Relaxed point defects in Be2GeSiN4 (I-4)

Each is one defect in a periodic cell, named by the atoms that it adds and removes. Nearby atoms may have rearranged, and its site needn't be the most stable one. Unless it was free, the lattice is the bulk crystal's, which may come from another functional.

Ge in place of one Be atom (Be23Ge13N48Si12, charge +1, atomic moments summing to 0.6 μB), relaxed in HSE06:
96
Lattice="-6.1724 -6.1724 -4.1333 6.1724 -6.1724 -4.1333 4.1149 -4.1149 8.2666" pbc="T T T"
Ge 0.093 -10.157 -6.072
N 3.04 -9.288 -5.207
N 1.153 -11.417 -5.139
N -1.273 -9.208 -5.137
Be 2.089 -10.275 -4.096
Ge 0.045 -8.226 -4.145
Ge 4.131 -8.229 -4.135
N -1.057 -11.258 -3.075
N 3.069 -11.265 -3.056
N 5.18 -9.311 -3.063
N -5.17 -7.151 -3.065
N -1.047 -7.154 -3.073
N 3.065 -7.14 -3.068
N -3.059 -5.201 -3.054
N 1.055 -5.198 -3.06
N 1.068 -9.318 -3.039
N 5.17 -5.175 -3.045
Be 2.059 -12.342 -2.069
Si 0.001 -10.29 -2.067
Si 4.123 -10.281 -2.074
Be -2.036 -8.245 -2.072
Be 2.058 -8.23 -2.058
Be 6.176 -8.239 -2.07
Si -4.063 -6.245 -2.084
Si -0.004 -6.175 -2.074
Be -2.047 -4.113 -2.064
Be 2.041 -4.118 -2.071
Si 4.09 -6.189 -2.046
N 3.143 -13.341 -1.082
N 0.971 -11.355 -1.085
N 5.095 -11.333 -1.087
N -0.971 -9.238 -1.08
N 3.146 -9.23 -1.08
N -3.106 -7.26 -1.071
N 0.971 -7.232 -1.082
N 5.088 -7.237 -1.083
N -0.973 -5.116 -1.079
N 3.129 -5.12 -1.072
N 0.969 -3.117 -1.084
Be 4.104 -12.307 -0.069
Ge 2.032 -14.369 -0.023
Ge 2.051 -10.284 -0.02
Ge 6.175 -10.286 0.001
Be 0.001 -8.233 -0.01
Be 4.109 -8.241 -0.005
Ge -2.043 -6.175 0
Ge 2.042 -6.179 0.001
Be -0.001 -4.116 -0.008
Be 4.042 -4.126 0.042
Ge 2.052 -2.069 -0.012
Ge 6.15 -6.247 0.053
N 5.19 -13.257 0.937
N 0.972 -13.311 1.059
N 3.1 -11.382 1.068
N 7.24 -11.365 1.076
N -3.113 -9.206 1.074
N 1.002 -9.202 1.063
N 5.113 -9.205 1.07
N -0.993 -7.259 1.075
N 3.124 -7.257 1.056
N 7.239 -7.286 1.097
N 0.994 -5.087 1.072
N 3.095 -3.141 1.087
Si 1.966 -12.281 2.041
Be -0.02 -10.277 2.047
Si 2.076 -8.233 2.043
Si 6.191 -12.319 2.09
Be 4.11 -10.275 2.063
Be 8.242 -10.285 2.063
Si 6.165 -8.25 2.079
Si -2.058 -8.227 2.055
Be 0.004 -6.169 2.056
Be 4.103 -6.177 2.065
Si 2.045 -4.118 2.072
N 5.2 -11.24 3.043
N 1.114 -7.166 3.03
N 5.191 -7.178 3.05
N 1.04 -11.242 3.057
N -1.091 -9.288 3.05
N 3.029 -9.29 3.051
N 7.155 -9.295 3.069
N 3.029 -5.174 3.052
N 1.08 -3.055 3.062
Be -2.034 -10.301 4.11
Be 2.07 -10.291 4.125
Be 6.173 -10.27 4.138
Ge 0.064 -8.261 4.057
Ge 4.109 -8.232 4.131
Be 2.067 -6.169 4.129
Be 6.15 -6.17 4.112
Ge 4.11 -4.115 4.124
Be 2.067 -2.075 4.135
N 3.053 -7.146 5.205
N 5.166 -5.198 5.196
Si 4.113 -6.172 6.191
N 3.15 -5.106 7.194

Ge in place of one Be atom (Be23Ge13N48Si12), relaxed in HSE06:
96
Lattice="-6.1724 -6.1724 -4.1333 6.1724 -6.1724 -4.1333 4.1149 -4.1149 8.2666" pbc="T T T"
N -0.985 -11.325 -7.147
Ge 0.153 -10.039 -5.958
N 3.045 -9.285 -5.202
N 1.172 -11.446 -5.124
N -1.422 -9.205 -5.124
Ge 0.087 -8.302 -4.228
Be 2.081 -10.274 -4.087
Ge 4.123 -8.219 -4.133
Be -2.04 -6.189 -4.142
N -1.057 -11.249 -3.073
N 5.176 -9.306 -3.063
N -5.174 -7.152 -3.061
N -1.028 -7.183 -3.104
N 3.067 -7.13 -3.06
N -3.06 -5.202 -3.052
N 1.05 -5.191 -3.054
N 3.075 -11.266 -3.05
N 1.088 -9.316 -2.989
Be 2.057 -12.342 -2.063
Si 0.005 -10.282 -2.06
Si 4.123 -10.276 -2.07
Be -2.025 -8.245 -2.088
Be 6.171 -8.233 -2.066
Si -4.066 -6.247 -2.079
Si -0.012 -6.198 -2.096
Be -2.052 -4.111 -2.06
Be 2.033 -4.114 -2.071
Be 2.054 -8.229 -2.048
Si 4.1 -6.168 -2.045
N 3.138 -13.333 -1.081
N 0.967 -11.357 -1.077
N 5.095 -11.325 -1.084
N -0.977 -9.239 -1.074
N 3.152 -9.229 -1.069
N -3.097 -7.267 -1.076
N 0.961 -7.234 -1.078
N 5.083 -7.232 -1.078
N -0.972 -5.125 -1.088
N 3.109 -5.128 -1.07
N 0.963 -3.111 -1.081
Be 4.107 -12.31 -0.067
Ge 2.05 -14.365 0.007
Ge 2.052 -10.287 -0.015
Ge 6.171 -10.288 0.018
Be -0.005 -8.233 -0.01
Be 4.112 -8.233 -0.003
Ge -2.045 -6.175 -0.003
Ge 2.03 -6.18 0
Be -0.007 -4.117 -0.012
Be 4.008 -4.116 0.041
Ge 2.053 -2.063 -0.012
Ge 6.152 -6.241 0.052
N 5.197 -13.242 0.894
N 3.089 -11.385 1.082
N 7.234 -11.367 1.092
N -3.119 -9.202 1.077
N 0.999 -9.197 1.061
N 5.112 -9.192 1.074
N -0.998 -7.258 1.079
N 3.118 -7.252 1.057
N 7.237 -7.283 1.103
N 0.984 -5.087 1.075
N 3.073 -3.138 1.105
Si 1.926 -12.277 2.047
Si 2.072 -8.23 2.044
Si 6.152 -12.324 2.11
Be -0.037 -10.265 2.051
Be 4.11 -10.265 2.076
Be 8.233 -10.282 2.073
Si -2.066 -8.222 2.061
Si 6.168 -8.246 2.088
Be -0.002 -6.168 2.062
Be 4.099 -6.171 2.062
Si 2.029 -4.115 2.08
N 5.213 -11.172 3.045
N 1.114 -7.166 3.029
N 5.18 -7.173 3.047
N 1.007 -11.21 3.051
N -1.1 -9.284 3.05
N 3.022 -9.282 3.053
N 7.168 -9.277 3.08
N 3.018 -5.172 3.055
N 1.07 -3.054 3.073
Be -2.041 -10.281 4.135
Be 6.174 -10.252 4.139
Ge 0.057 -8.259 4.06
Ge 4.105 -8.231 4.134
Be 2.056 -6.167 4.139
Be 6.142 -6.171 4.108
Ge 4.1 -4.11 4.124
Be 2.064 -2.071 4.137
N 3.05 -7.142 5.208
N 7.117 -7.13 5.174
N 5.154 -5.194 5.196
Si 4.106 -6.165 6.197
N 3.148 -5.097 7.201

One interstitial Si atom (Be24Ge12N48Si13, charge +2), loosely relaxed in r2SCAN:
97
Lattice="-6.1724 -6.1724 -4.1333 6.1724 -6.1724 -4.1333 4.1149 -4.1149 8.2666" pbc="T T T"
N -0.983 -11.356 -7.208
Be 0.044 -10.289 -6.216
N 1.104 -11.266 -5.227
N -1.004 -9.298 -5.201
N 3.034 -9.285 -5.241
Ge 0.023 -12.333 -4.163
Be -2.036 -10.281 -4.161
Be 2.073 -10.278 -4.157
Ge 0.063 -8.201 -4.143
Ge 4.084 -8.227 -4.134
Ge -4.107 -8.22 -3.997
N 1.087 -13.422 -3.079
N 3.07 -11.254 -3.086
N -1.046 -11.245 -3.1
N 1.102 -9.298 -3.081
N 5.186 -9.305 -3.096
N -5.19 -7.108 -3.056
N -1.044 -7.097 -3.13
N 3.059 -7.124 -3.069
N -3.052 -5.201 -3.102
N 1.077 -5.197 -3.087
Be 2.119 -12.363 -2.127
Si 4.135 -10.286 -2.101
Si -0.031 -10.202 -2.119
Be 2.075 -8.212 -2.084
Be 6.155 -8.217 -2.073
Be -2.04 -8.144 -2.121
Si 0.005 -6.17 -2.093
Si 4.139 -6.17 -2.088
Si -4.105 -6.139 -2.076
Be 2.096 -4.271 -2.076
Be -2.074 -4.12 -2.09
N -0.951 -9.029 -1.206
N 3.165 -13.36 -1.128
N 1.023 -11.294 -1.115
N 5.102 -11.343 -1.112
N 3.17 -9.214 -1.107
N -3.137 -7.21 -1.116
N 0.993 -7.214 -1.114
N 5.101 -7.221 -1.094
N -0.966 -5.097 -1.119
N 3.168 -5.117 -1.089
N 1.04 -3.089 -1.11
Si -0.393 -11.94 -0.317
Ge -2.001 -10.293 -0.309
Be 4.158 -12.352 -0.059
Be -4.078 -8.248 -0.055
Be 0.005 -8.181 -0.056
Ge 2.093 -14.41 -0.046
Ge 6.18 -10.281 -0.036
Ge 2.126 -10.248 -0.004
Be 4.135 -8.213 -0.032
Ge -2.043 -6.167 -0.032
Ge 2.058 -6.169 -0.028
Be -0.011 -4.137 -0.026
N 5.123 -13.307 1.048
N 3.184 -11.356 1.041
N 7.24 -11.364 1.04
N -3.03 -9.278 0.97
N 1 -9.208 1.046
N 5.131 -9.184 1.049
N -0.983 -7.252 1.04
N 3.115 -7.262 1.033
N 0.967 -5.08 1.007
N 1.078 -13.312 1.107
N 3.133 -3.16 1.079
Si 6.188 -12.334 2.032
Be 4.166 -10.264 2.041
Be 8.267 -10.295 1.991
Si -2.033 -8.265 1.991
Si 2.055 -8.211 2.035
Si 6.216 -8.246 2.014
Be -0.006 -6.173 2.027
Be 4.041 -6.131 1.977
Si 1.995 -4.119 2.02
Si 2.246 -12.358 2.057
Be 0.022 -10.198 2.095
N 1.089 -11.387 3.005
N 5.232 -11.261 3.026
N -1.073 -9.29 3.037
N 3.03 -9.286 3.015
N 7.171 -9.278 3.024
N 1.078 -7.171 3.02
N 5.179 -7.196 3.02
N 2.909 -5.2 2.959
N 1.073 -3.034 3.016
Be -2.057 -10.27 4.114
Be 2.08 -10.266 4.106
Be 6.201 -10.282 4.095
Ge 4.087 -8.261 4.13
Ge 0.001 -8.214 4.107
Be 2.027 -6.154 4.08
N 3.047 -7.135 5.176
N 5.255 -5.288 5.438
Be 6.242 -6.279 6.171
Si 4.003 -6.183 6.24
N 3.115 -5.102 7.199

One interstitial Si atom (Be24Ge12N48Si13, charge +4), loosely relaxed in r2SCAN:
97
Lattice="-6.1724 -6.1724 -4.1333 6.1724 -6.1724 -4.1333 4.1149 -4.1149 8.2666" pbc="T T T"
Be 0.026 -10.276 -6.225
N 1.081 -11.256 -5.227
N -1.067 -9.279 -5.232
N 3.02 -9.278 -5.237
Ge -0.004 -12.326 -4.173
Be -2.064 -10.276 -4.168
Be 2.056 -10.272 -4.163
Ge 0.028 -8.198 -4.154
Ge 4.079 -8.223 -4.139
Ge -4.128 -8.215 -3.975
N -1.066 -11.244 -3.084
N 3.049 -11.245 -3.086
N 1.066 -9.292 -3.083
N 5.178 -9.299 -3.095
N -5.21 -7.103 -3.05
N -1.074 -7.132 -3.095
N 3.042 -7.12 -3.081
N -3.068 -5.202 -3.094
N 1.046 -5.195 -3.082
N 5.172 -5.178 -3.075
Be 2.109 -12.358 -2.158
Si 4.119 -10.278 -2.104
Si -0.03 -10.221 -2.148
Be -2.055 -8.194 -2.078
Be 2.055 -8.202 -2.094
Be 6.142 -8.219 -2.069
Si -0.018 -6.175 -2.079
Si 4.111 -6.168 -2.092
Si -4.122 -6.137 -2.068
Be 2.016 -4.26 -2.058
Be -2.098 -4.126 -2.079
N 1.033 -3.008 -1.171
N 3.141 -13.326 -1.11
N 0.969 -11.3 -1.116
N 5.085 -11.339 -1.119
N -0.965 -9.209 -1.094
N 3.146 -9.201 -1.122
N -3.146 -7.215 -1.106
N 0.966 -7.225 -1.104
N 5.078 -7.214 -1.099
N -0.971 -5.089 -1.103
N 3.134 -5.093 -1.111
Si -0.008 -12.332 -0.183
Ge 2.113 -14.455 -0.081
Be 4.146 -12.331 -0.052
Ge -2.117 -10.214 -0.073
Ge 6.166 -10.289 -0.045
Ge 2.11 -10.214 -0.016
Be -4.123 -8.21 -0.046
Be -0.003 -8.196 -0.028
Be 4.121 -8.204 -0.038
Ge -2.061 -6.157 -0.028
Ge 2.047 -6.167 -0.029
Be -0.038 -4.137 0.01
N 5.104 -13.298 1.047
N 0.993 -13.218 0.996
N 7.228 -11.36 1.042
N 3.156 -11.334 1.023
N 1.005 -9.179 1.05
N 5.108 -9.191 1.032
N -0.996 -7.243 1.041
N 3.12 -7.239 1.046
N 7.232 -7.239 1.047
N 0.995 -5.066 1.034
N -3.119 -9.196 1.063
N 3.136 -3.154 1.079
Si 2.216 -12.306 2.043
Si 6.17 -12.33 2.036
Be 4.151 -10.259 2.033
Be 8.206 -10.287 2.023
Si 6.198 -8.267 1.976
Si -2.044 -8.207 2.026
Si 2.059 -8.187 2.043
Be -0.011 -6.16 2.032
Be 4.063 -6.128 1.98
Be -0.014 -12.315 2.064
Be 0.064 -10.09 2.106
Si 2.037 -4.122 2.051
N 1.017 -11.357 2.964
N 5.202 -11.26 3.025
N -1.081 -9.273 3.027
N 3.014 -9.292 3.015
N 7.131 -9.278 3.031
N 5.192 -7.194 3.011
N 1.076 -7.15 3.024
N 3.03 -5.177 3.034
N 1.084 -3.046 3.028
Be -2.056 -10.273 4.106
Be 6.17 -10.288 4.103
Be 2.065 -10.248 4.144
Ge 4.059 -8.274 4.125
Ge 0 -8.197 4.119
Be 2.02 -6.161 4.093
N 5.157 -5.287 5.127
N 3.001 -7.165 5.162
Si 3.938 -6.192 6.183
N 3.112 -5.089 7.167

One interstitial Si atom (Be24Ge12N48Si13), loosely relaxed in r2SCAN:
97
Lattice="-6.1724 -6.1724 -4.1333 6.1724 -6.1724 -4.1333 4.1149 -4.1149 8.2666" pbc="T T T"
Be 0.049 -10.307 -6.2
N 1.109 -11.301 -5.238
N -0.976 -9.315 -5.161
N 3.029 -9.29 -5.241
Be 2.076 -10.29 -4.176
Ge 0.071 -8.159 -4.157
Ge 4.048 -8.248 -4.081
Be 6.149 -6.17 -4.126
N -1.066 -11.251 -3.136
N 3.113 -11.262 -3.145
N 1.107 -9.248 -3.13
N -5.169 -7.142 -3.088
N -1.049 -7.09 -3.134
N -3.049 -5.206 -3.105
N 1.084 -5.181 -3.082
N 5.149 -9.325 -3.043
N 3.024 -7.13 -3.03
N 5.18 -5.197 -3.05
Be 2.153 -12.372 -2.247
Si -0.026 -10.183 -2.206
Si 4.083 -10.303 -2.058
Be -2.046 -8.18 -2.119
Be 6.16 -8.239 -2.087
Si -4.1 -6.178 -2.102
Si 0.012 -6.155 -2.102
Si 4.112 -6.174 -2.064
Be -2.06 -4.122 -2.092
Be 2.055 -8.24 -2.04
Be 2.068 -4.182 -2.009
N 1.138 -11.296 -1.523
N -0.943 -9.066 -1.191
N 3.132 -13.339 -1.114
N 5.091 -11.36 -1.095
N 5.083 -7.25 -1.1
N -3.126 -7.231 -1.129
N 0.975 -7.205 -1.101
N -0.961 -5.105 -1.121
N 3.148 -5.133 -1.055
N 3.085 -9.291 -1.04
N 0.942 -3.161 -1.039
Si -0.115 -11.899 -0.5
Ge -1.888 -10.374 -0.156
Be -4.061 -8.278 -0.059
Ge -2.022 -6.185 -0.058
Ge 2.073 -14.404 -0.009
Be 4.142 -12.346 -0.037
Ge 1.918 -10.428 0.046
Ge 6.185 -10.293 -0.043
Be 4.087 -8.267 -0.029
Be -0.002 -8.178 -0.048
Ge 2.049 -6.18 -0.004
Ge 6.184 -6.19 -0.042
Be -0.021 -4.14 0.017
Be 4.12 -4.123 -0.022
Ge 2.046 -2.083 -0.003
N 7.247 -11.363 1.045
N -3.047 -9.254 0.999
N 5.133 -9.2 1.041
N 7.266 -7.297 1.001
N 3.128 -3.144 1.047
N 5.123 -13.302 1.075
N 3.186 -11.399 1.061
N 0.961 -9.146 1.07
N 3.127 -7.261 1.053
N -0.994 -7.249 1.057
N 0.985 -5.092 1.061
Be 0.307 -11.979 1.452
Si 6.195 -12.323 2.041
Be 4.153 -10.261 2.018
Be 8.272 -10.297 2.025
Si 6.232 -8.266 1.996
Si -2.068 -8.242 2.014
Si 2.057 -8.206 2.037
Be -0.006 -6.17 2.047
Be 4.073 -6.125 1.987
Si 2.053 -4.117 2.042
Si 2.254 -12.414 2.098
Be -0.077 -10.1 2.127
N 1.089 -11.361 2.945
N 5.242 -11.234 3.013
N 3.053 -9.259 3.021
N 7.171 -9.281 3.037
N 1.092 -7.156 3.045
N 5.242 -7.186 2.991
N 2.994 -5.187 3.006
N 1.086 -3.052 3.015
N -1.113 -9.229 3.096
Be 6.197 -10.266 4.115
Be 2.086 -10.25 4.084
Ge 0.007 -8.19 4.131
Ge 4.127 -8.212 4.134
Be 2.064 -6.146 4.101
N 3.055 -7.132 5.198
N 7.271 -7.282 5.407
N 5.033 -5.128 5.589
Si 4.001 -6.201 6.331
N 3.047 -5.122 7.271

One interstitial Si atom (Be24Ge12N48Si13, charge -2), loosely relaxed in r2SCAN:
97
Lattice="-6.1724 -6.1724 -4.1333 6.1724 -6.1724 -4.1333 4.1149 -4.1149 8.2666" pbc="T T T"
N -0.969 -11.315 -7.212
Be -0.042 -10.296 -6.218
N 2.699 -9.419 -5.287
N 0.995 -11.389 -5.223
N -1.113 -9.305 -5.211
Be 1.918 -10.485 -4.174
Ge -4.072 -8.255 -4.134
Ge -0.067 -8.228 -4.129
Be -2.076 -6.158 -4.122
Be 1.939 -6.155 -4.105
Ge 4.993 -7.889 -3.865
Si 3.054 -8.631 -3.794
N 2.983 -11.368 -3.077
N 0.972 -9.344 -3.068
N -5.084 -7.144 -3.069
N -1.087 -7.131 -3.036
N 2.616 -7.126 -2.953
N -3.054 -5.176 -3.039
N 0.985 -5.157 -3.044
Si 4.009 -10.09 -2.263
Si 4.168 -6.392 -2.252
Be 2.053 -12.387 -2.079
Si -0.036 -10.322 -2.058
Be -2.062 -8.241 -2.054
Si -4.097 -6.184 -2.057
Be 2.089 -4.159 -2.082
Si -0.034 -6.148 -2.035
Be -2.105 -4.062 -1.997
Be 6.286 -8.303 -1.948
Be 1.904 -8.197 -1.891
N 3.118 -13.352 -1.094
N 0.971 -11.363 -1.094
N 5.018 -11.307 -1.129
N -0.975 -9.234 -1.068
N -3.129 -7.246 -1.072
N 3.199 -5.192 -1.142
N 1.027 -3.129 -1.101
N 3.081 -9.198 -0.984
N 5.077 -7.335 -1.012
N 0.867 -7.213 -0.982
N -0.998 -5.082 -1.042
Be 4.082 -12.318 -0.07
Be 0.022 -12.364 -0.034
Ge -2.038 -10.294 0.019
Ge 2.04 -10.301 0.012
Ge 6.132 -10.316 -0.032
Be 4.097 -8.273 0.044
Be -4.086 -8.25 0.039
Be -0.028 -8.221 0.047
Ge 6.11 -6.256 0.021
Ge -2.062 -6.186 0.023
Ge 2.118 -6.199 -0.028
Be 0.094 -4.161 0.037
Be 4.112 -4.183 -0.04
N 5.035 -13.291 1.004
N -0.905 -11.388 1.003
N 0.99 -13.331 1.061
N 3.091 -11.389 1.075
N 7.2 -11.389 1.099
N -3.084 -9.186 1.085
N 0.982 -9.2 1.092
N 5.102 -9.241 1.099
N -0.991 -7.251 1.096
N 3.127 -7.282 1.099
N 7.215 -7.305 1.099
N 1.085 -5.148 1.08
N 5.088 -5.124 1.089
N 3.139 -3.179 1.078
N -0.597 -3.271 1.217
Si 6.067 -12.345 2.025
Si 2.046 -12.365 2.051
Be 0.024 -10.277 2.063
Be 4.075 -10.29 2.058
Be 8.266 -10.313 2.082
Si 6.165 -8.283 2.083
Si -2.042 -8.212 2.079
Si 2.04 -8.218 2.071
Be 4.111 -6.2 2.084
Be -0.016 -6.133 2.062
Si 2.083 -4.145 2.085
N 5.116 -11.28 3.041
N -1.005 -9.222 3.046
N 1.104 -11.291 3.054
N 2.998 -9.281 3.067
N 7.137 -9.331 3.088
N 5.195 -7.202 3.061
N 1.104 -7.137 3.071
N 3.056 -5.194 3.087
N 1.183 -3.094 3.151
Be -1.95 -10.16 4.095
Ge 4.064 -8.206 4.148
Ge 8.233 -8.24 4.134
Ge 0.022 -8.177 4.153
Be 2.053 -6.153 4.165
N 3.041 -7.105 5.245
Si 4.205 -6.157 6.15
N 3.436 -4.923 7.005

One interstitial Si atom (Be24Ge12N48Si13, charge -1, atomic moments summing to 0.6 μB), loosely relaxed in r2SCAN:
97
Lattice="-6.1724 -6.1724 -4.1333 6.1724 -6.1724 -4.1333 4.1149 -4.1149 8.2666" pbc="T T T"
Be -0.019 -12.324 -8.246
Be 0.034 -10.281 -6.185
N 1.105 -11.294 -5.228
N 3.037 -9.277 -5.233
N -0.98 -9.279 -5.15
Be -2.059 -10.277 -4.171
Be 2.074 -10.284 -4.17
Ge 0.071 -8.135 -4.155
Ge -4.106 -8.226 -4.131
Ge 4.057 -8.238 -4.074
N 3.114 -11.268 -3.154
N -1.088 -11.246 -3.164
N 1.105 -9.232 -3.138
N -5.169 -7.132 -3.07
N -1.034 -7.082 -3.102
N -3.038 -5.18 -3.071
N 1.09 -5.156 -3.082
N 5.141 -9.325 -3.029
N 3.022 -7.129 -3.023
N 5.173 -5.186 -3.039
Be 2.146 -12.384 -2.261
Si -0.023 -10.185 -2.233
Be -2.037 -8.195 -2.106
Be 6.16 -8.238 -2.082
Si -4.096 -6.168 -2.088
Si 4.108 -6.168 -2.06
Si 0.023 -6.138 -2.097
Be -2.045 -4.099 -2.079
Si 4.063 -10.314 -2.048
Be 2.049 -8.257 -2.029
Be 2.072 -4.153 -1.99
N 1.103 -11.314 -1.606
N -0.931 -9.108 -1.173
N 3.128 -13.335 -1.109
N 5.088 -11.381 -1.109
N 5.074 -7.255 -1.1
N -3.116 -7.232 -1.126
N 0.965 -7.206 -1.104
N -0.949 -5.09 -1.113
N 3.138 -5.135 -1.052
N 3.05 -9.328 -1.032
N 0.951 -3.14 -1.02
Si -0.188 -12.022 -0.693
Ge -1.842 -10.441 -0.125
Ge 6.189 -10.321 -0.07
Be -4.048 -8.292 -0.063
Ge -2.011 -6.184 -0.055
Ge 2.058 -14.372 0.016
Be 4.137 -12.342 -0.014
Be 4.061 -8.297 -0.039
Be 0.006 -8.201 -0.032
Ge 2.036 -6.184 -0.012
Ge 6.179 -6.194 -0.042
Be -0.016 -4.123 0.026
Ge 1.84 -10.511 0.101
N 7.256 -11.358 1.049
N -3.035 -9.262 0.998
N 5.133 -9.243 0.996
N 3.101 -7.272 1.028
N 7.265 -7.327 0.977
N 5.129 -13.29 1.095
N 3.228 -11.392 1.096
N 0.954 -9.128 1.095
N -0.994 -7.256 1.058
N 0.984 -5.093 1.059
N 3.132 -3.141 1.053
Be 0.281 -12.043 1.174
N 1.133 -13.447 1.345
N -1.087 -11.226 1.522
Si 6.218 -8.309 1.947
Be 4.029 -6.143 1.937
Be 4.155 -10.264 2.011
Be 8.285 -10.286 2.031
Si -2.061 -8.25 2.028
Si 2.053 -8.213 2.041
Be -0.005 -6.181 2.045
Si 2.06 -4.117 2.035
Si 2.215 -12.349 2.13
Si 6.2 -12.309 2.052
Be -0.024 -10.138 2.186
N 5.139 -7.259 2.816
N 5.258 -11.213 3.027
N 3.049 -9.26 3.034
N 7.167 -9.262 3.043
N 2.985 -5.189 3.003
N 1.091 -3.059 3.008
N 1.134 -11.297 3.063
N -1.103 -9.209 3.129
N 1.102 -7.149 3.059
Be 6.204 -10.251 4.123
Be 2.085 -10.247 4.117
Ge 4.132 -8.2 4.112
Be 2.077 -6.142 4.106
Ge 0.015 -8.175 4.152
N 3.093 -7.102 5.198
Si 4.05 -6.16 6.331
N 3.054 -5.113 7.278

One interstitial Si atom (Be24Ge12N48Si13, charge +3, atomic moments summing to 0.5 μB), loosely relaxed in r2SCAN:
97
Lattice="-6.1724 -6.1724 -4.1333 6.1724 -6.1724 -4.1333 4.1149 -4.1149 8.2666" pbc="T T T"
Be 0.019 -10.275 -6.228
N 1.081 -11.256 -5.231
N -1.07 -9.282 -5.24
N 3.019 -9.28 -5.238
Ge 0.002 -12.328 -4.171
Be -2.061 -10.278 -4.17
Be 2.052 -10.274 -4.16
Ge 0.022 -8.209 -4.152
Ge 4.069 -8.225 -4.133
Ge -4.122 -8.218 -3.971
N -1.068 -11.247 -3.101
N 3.058 -11.245 -3.094
N 1.059 -9.301 -3.083
N 5.18 -9.298 -3.097
N -5.209 -7.099 -3.051
N -1.074 -7.126 -3.104
N 3.038 -7.12 -3.076
N -3.065 -5.2 -3.097
N 1.048 -5.2 -3.079
N 5.155 -5.164 -3.077
Be 2.122 -12.352 -2.149
Si 4.123 -10.279 -2.108
Si -0.044 -10.236 -2.116
Be -2.054 -8.182 -2.08
Be 2.05 -8.207 -2.094
Be 6.142 -8.215 -2.069
Si -0.018 -6.181 -2.083
Si 4.107 -6.161 -2.093
Si -4.119 -6.134 -2.068
Be -2.092 -4.123 -2.08
Be 2 -4.268 -2.048
N 3.148 -13.337 -1.121
N 1.044 -11.288 -1.136
N 5.087 -11.338 -1.118
N 3.16 -9.192 -1.126
N -0.959 -9.134 -1.12
N -3.148 -7.212 -1.107
N 0.973 -7.22 -1.104
N 5.079 -7.209 -1.103
N -0.97 -5.092 -1.108
N 3.13 -5.089 -1.11
N 1.032 -3.038 -1.146
Si -0.132 -12.179 -0.239
Ge 2.083 -14.416 -0.074
Be 4.147 -12.337 -0.058
Ge -2.042 -10.275 -0.141
Be 4.104 -16.434 -0.023
Ge 6.169 -10.287 -0.042
Ge 2.13 -10.215 -0.02
Be -4.105 -8.23 -0.044
Be -0.001 -8.187 -0.033
Be 4.125 -8.201 -0.04
Ge -2.055 -6.161 -0.03
Ge 2.049 -6.168 -0.024
Be -0.032 -4.139 0.003
N 5.106 -13.3 1.046
N 0.981 -13.175 0.967
N 7.226 -11.361 1.045
N 3.171 -11.33 1.028
N -3.083 -9.234 1.025
N 1 -9.195 1.047
N 5.109 -9.191 1.034
N -0.995 -7.245 1.045
N 3.116 -7.247 1.044
N 0.988 -5.069 1.031
N 7.237 -7.242 1.051
N 3.133 -3.159 1.088
Si 2.213 -12.304 2.031
Si 6.169 -12.331 2.037
Be 4.153 -10.261 2.04
Be 8.225 -10.285 2.011
Si 6.198 -8.265 1.989
Si -2.048 -8.232 2.012
Si 2.051 -8.199 2.04
Be -0.013 -6.164 2.033
Be 4.07 -6.127 1.998
Be 0.019 -10.137 2.089
Si 2.025 -4.123 2.056
N 1.027 -11.37 2.979
N 5.203 -11.265 3.03
N -1.084 -9.278 3.034
N 3.01 -9.292 3.019
N 7.141 -9.281 3.027
N 1.073 -7.158 3.024
N 5.18 -7.219 3.014
N 2.986 -5.193 3.023
N 1.074 -3.038 3.026
Be 2.063 -10.256 4.132
Be 6.173 -10.288 4.101
Ge 4.066 -8.274 4.128
Ge -0.006 -8.203 4.114
Be 2.017 -6.158 4.094
N 3.021 -7.15 5.172
N 5.162 -5.243 5.282
Si 3.947 -6.182 6.222
Be 6.175 -6.187 6.195
N 3.099 -5.089 7.193
